Relaxed structures: In0.875Ga0.125As/In0.8125Al0.0625Ga0.125As on AlSb(001)

Each layer is strained to the substrate's lattice, and an alloy is one quasirandom cell.

Bulk In0.8125Al0.0625Ga0.125As, strained in its (001) plane (1 Al, 16 As, 2 Ga and 13 In atoms), relaxed in r2SCAN+rVV10:
32
Lattice="8.7186 0 0 0 8.7186 0 0 0 11.6448" pbc="T T T"
In 4.398 0.032 0.728
In 8.677 0.039 0.729
Ga 4.402 4.32 0.728
In 8.683 4.324 0.729
As 2.282 4.344 2.069
As 2.178 0.006 2.153
As 6.443 4.26 2.19
As 6.536 0.099 2.274
In 2.196 2.196 3.605
Al 6.517 2.195 3.61
In 2.2 6.516 3.61
In 6.521 6.52 3.618
As 4.459 2.179 5.003
As 8.615 2.193 4.971
As 4.369 6.541 5.126
As 8.71 6.533 5.092
In 8.678 0.044 6.55
In 4.396 4.319 6.549
In 8.68 4.322 6.54
In 4.394 0.042 6.559
As 2.186 0.009 8.008
As 2.177 4.35 7.974
As 6.525 0.103 8.124
As 6.54 4.261 8.092
In 2.198 2.198 9.482
Ga 6.523 2.203 9.492
In 2.202 6.519 9.49
In 6.522 6.523 9.496
As 8.621 2.183 10.833
As 4.457 2.275 10.916
As 8.713 6.54 10.947
As 4.373 6.437 11.03

A superlattice of the two layers (2 Al, 48 As, 6 Ga and 40 In atoms), relaxed in r2SCAN:
96
Lattice="8.7186 0 0 0 8.7186 0 0 0 35.1103" pbc="T T T"
In 8.706 0.031 0.641
In 4.372 0.028 0.701
Ga 4.374 4.339 0.714
In 8.707 4.337 0.69
As 2.275 4.325 2.089
As 6.445 4.356 2.11
As 2.165 0.036 2.151
As 6.555 0.006 2.171
In 6.525 2.196 3.644
In 2.193 6.526 3.584
In 6.525 6.526 3.625
In 2.195 2.196 3.679
As 0.008 6.531 5.09
As 4.349 6.544 5.113
As 4.38 2.177 5.181
As 8.699 2.187 5.155
In 4.381 4.388 6.637
In 8.697 4.385 6.628
In 4.378 8.692 6.645
In 8.696 8.692 6.637
As 2.186 0.001 8.109
As 2.176 4.361 8.083
As 6.544 4.463 8.171
As 6.528 8.615 8.196
In 2.197 2.195 9.585
In 6.526 2.193 9.586
In 2.195 6.526 9.58
Ga 6.528 6.523 9.584
As 0.003 2.164 11.047
As 4.459 6.449 11.011
As 8.62 6.552 10.95
As 4.361 2.274 11.107
Ga 4.384 4.386 12.444
In 8.703 4.386 12.46
In 4.38 8.694 12.472
In 8.698 8.69 12.519
As 2.29 4.398 13.824
As 6.434 4.367 13.859
As 2.205 8.687 13.972
As 6.513 8.713 14.011
In 2.23 2.23 15.362
In 6.49 2.23 15.416
In 6.49 6.489 15.436
In 2.233 6.491 15.457
As 0.014 2.206 16.813
As 8.706 6.515 16.874
As 4.345 2.288 16.964
As 4.378 6.427 17.025
In 8.7 0.023 18.315
In 4.374 0.019 18.374
Ga 4.372 4.333 18.394
In 8.702 4.337 18.363
As 2.27 4.366 19.744
As 6.446 4.254 19.811
As 2.163 8.705 19.803
As 6.551 0.103 19.872
In 2.19 2.191 21.239
Al 6.522 2.189 21.233
In 6.525 6.524 21.237
In 2.194 6.521 21.287
As 4.463 2.175 22.631
As 8.611 2.191 22.609
As 8.695 6.533 22.743
As 4.384 6.542 22.769
In 4.398 0.044 24.2
In 8.673 0.045 24.192
In 4.401 4.314 24.191
In 8.675 4.318 24.184
As 2.185 0.007 25.645
As 2.175 4.349 25.62
As 6.542 4.258 25.744
As 6.526 0.102 25.768
In 2.194 2.192 27.127
Ga 6.528 2.195 27.14
In 2.198 6.522 27.138
In 6.526 6.526 27.146
As 8.619 2.167 28.493
As 4.459 2.268 28.553
As 8.712 6.555 28.611
As 4.373 6.442 28.672
In 4.399 0.034 30.024
Ga 4.405 4.316 30
In 8.678 4.322 30.014
In 8.67 0.042 30.072
As 2.288 4.33 31.328
As 2.199 0.015 31.475
As 6.435 4.259 31.469
As 6.507 0.101 31.616
In 2.226 2.223 32.915
Al 6.492 2.225 32.926
In 2.231 6.485 32.874
In 6.493 6.493 32.933
As 8.619 2.211 34.233
As 0.018 6.518 34.322
As 4.457 2.289 34.382
As 4.345 6.434 34.47
